Relaxed crystal structures

UIrGa5 (P4/mmm), relaxed in r2SCAN:
{"group": "P4/mmm", "cell": {"a": 4.323, "c": 6.767}, "sites": [["U", "1a", 0, 0, 0], ["Ir", "1b", 0, 0, 0.5], ["Ga", "1c", 0.5, 0.5, 0], ["Ga", "4i", 0, 0.5, 0.3015]]}

UIrGa5 (P4/mmm), relaxed in PBEsol:
{"group": "P4/mmm", "cell": {"a": 4.292, "c": 6.674}, "sites": [["U", "1a", 0, 0, 0], ["Ir", "1b", 0, 0, 0.5], ["Ga", "1c", 0.5, 0.5, 0], ["Ga", "4i", 0, 0.5, 0.2972]]}

NiPd4GaAs (P4/mmm), relaxed in r2SCAN:
{"group": "P4/mmm", "cell": {"a": 3.936, "c": 6.683}, "sites": [["Ni", "1a", 0, 0, 0], ["Pd", "4i", 0, 0.5, 0.264], ["Ga", "1c", 0.5, 0.5, 0], ["As", "1b", 0, 0, 0.5]]}

Pd4PtGaAs (P4/mmm), relaxed in r2SCAN:
{"group": "P4/mmm", "cell": {"a": 3.942, "c": 6.969}, "sites": [["Pt", "1a", 0, 0, 0], ["Pd", "4i", 0, 0.5, 0.2801], ["Ga", "1c", 0.5, 0.5, 0], ["As", "1b", 0, 0, 0.5]]}

Ni5GaSb (P4/mmm), relaxed in r2SCAN:
{"group": "P4/mmm", "cell": {"a": 3.616, "c": 6.924}, "sites": [["Ni", "1a", 0, 0, 0], ["Ni", "4i", 0, 0.5, 0.2434], ["Ga", "1c", 0.5, 0.5, 0], ["Sb", "1b", 0, 0, 0.5]]}

Pd5GaPb (P4/mmm), relaxed in r2SCAN:
{"group": "P4/mmm", "cell": {"a": 4.081, "c": 6.995}, "sites": [["Pd", "1a", 0, 0, 0], ["Pd", "4i", 0, 0.5, 0.2897], ["Pb", "1c", 0.5, 0.5, 0], ["Ga", "1b", 0, 0, 0.5]]}

Pt4CuGaGe (P4/mmm), relaxed in r2SCAN:
{"group": "P4/mmm", "cell": {"a": 3.971, "c": 6.691}, "sites": [["Cu", "1a", 0, 0, 0], ["Pt", "4i", 0, 0.5, 0.263], ["Ga", "1c", 0.5, 0.5, 0], ["Ge", "1b", 0, 0, 0.5]]}

Ni4PtGaAs (P4/mmm), relaxed in PBEsol:
{"group": "P4/mmm", "cell": {"a": 3.686, "c": 6.475}, "sites": [["Pt", "1a", 0, 0, 0], ["Ni", "4i", 0, 0.5, 0.285], ["Ga", "1c", 0.5, 0.5, 0], ["As", "1b", 0, 0, 0.5]]}

Ni4PdGaAs (P4/mmm), relaxed in r2SCAN:
{"group": "P4/mmm", "cell": {"a": 3.692, "c": 6.476}, "sites": [["Pd", "1a", 0, 0, 0], ["Ni", "4i", 0, 0.5, 0.2842], ["Ga", "1c", 0.5, 0.5, 0], ["As", "1b", 0, 0, 0.5]]}
